Relaxed structures: F-43m ZnSe(110) on R3m BaTiO3(11-20)

1 cell of ZnSe(110) on 1 of BaTiO3(11-20), with [1-10] along [1-10-1]; the film is strained by +0.4% and +0.2% in the plane and −0.1% along its normal. The learned potential PET-MAD placed the film on the substrate, for up to three pairs of terminations. DFT then relaxed up to 6 Å on each side of the interface, with the rest of the substrate held and the rest of the film rigid, and the same atoms of each slab alone.

The interface (7 Ba, 21 O, 10 Se, 7 Ti and 10 Zn atoms), relaxed in r2SCAN+rVV10:
55
Lattice="4.0016 0 0 0.0153 5.6645 0 0 0 53.76" pbc="T T F"
O 1.975 4.232 7.286
Ba 3.998 5.642 8.318
O 3.96 2.667 8.461
Ti 2.004 3.031 8.541
O 1.957 1.244 9.801
O 1.97 4.158 9.952
Ti 2.058 0.079 11.259
Ba 4.006 2.823 11.316
O 3.941 5.612 11.263
O 1.961 1.338 12.68
O 1.969 4.17 12.716
O 3.941 2.771 14.111
Ti 2.047 2.886 14.111
Ba 4.014 5.661 14.111
O 1.961 1.338 15.542
O 1.969 4.17 15.507
Ti 2.039 0.054 16.938
Ba 4.007 2.829 16.938
O 3.949 5.604 16.938
O 1.961 1.338 18.334
O 1.969 4.17 18.369
O 3.941 2.771 19.765
Ti 2.047 2.886 19.765
Ba 4.014 5.661 19.765
O 1.968 4.16 21.143
O 1.961 1.341 21.236
Ba 0.011 2.802 22.547
Ti 2.067 0.049 22.628
O 3.932 5.594 22.603
O 1.967 4.139 23.937
O 1.941 1.199 24.114
O 3.93 2.686 25.248
Ti 2.062 2.912 25.256
Ba 4.011 5.547 25.667
O 1.954 4.013 26.683
Se 3.934 1.667 28.364
Zn 1.934 3.083 28.464
Zn 3.931 0.321 30.375
Se 1.944 4.567 30.373
Se 3.94 1.724 32.373
Zn 1.941 3.132 32.363
Zn 3.936 0.298 34.355
Se 1.949 4.551 34.355
Se 3.942 1.719 36.348
Zn 1.942 3.13 36.348
Zn 3.936 0.298 38.341
Se 1.949 4.551 38.34
Se 3.942 1.719 40.333
Zn 1.942 3.13 40.334
Zn 3.938 0.289 42.299
Se 1.95 4.533 42.341
Se 3.943 1.721 44.296
Zn 1.946 3.141 44.39
Zn 3.946 5.55 45.827
Se 1.947 4.426 46.455

The strained slab of F-43m ZnSe(110) alone (10 Se and 10 Zn atoms), relaxed in r2SCAN+rVV10:
20
Lattice="4.0016 0 0 0.0153 5.6645 0 0 0 32" pbc="T T F"
Se 3.952 1.582 6.89
Zn 1.95 2.706 7.517
Zn 3.951 0.297 8.953
Se 1.962 4.541 9.049
Se 3.955 1.689 11.004
Zn 1.957 3.109 11.044
Zn 3.948 0.287 13.011
Se 1.962 4.54 13.011
Se 3.955 1.708 15.003
Zn 1.955 3.119 15.004
Zn 3.948 0.287 16.996
Se 1.962 4.54 16.996
Se 3.955 1.708 18.989
Zn 1.955 3.119 18.989
Zn 3.95 0.278 20.955
Se 1.962 4.522 20.997
Se 3.955 1.71 22.952
Zn 1.958 3.13 23.046
Zn 3.959 5.539 24.483
Se 1.96 4.415 25.11
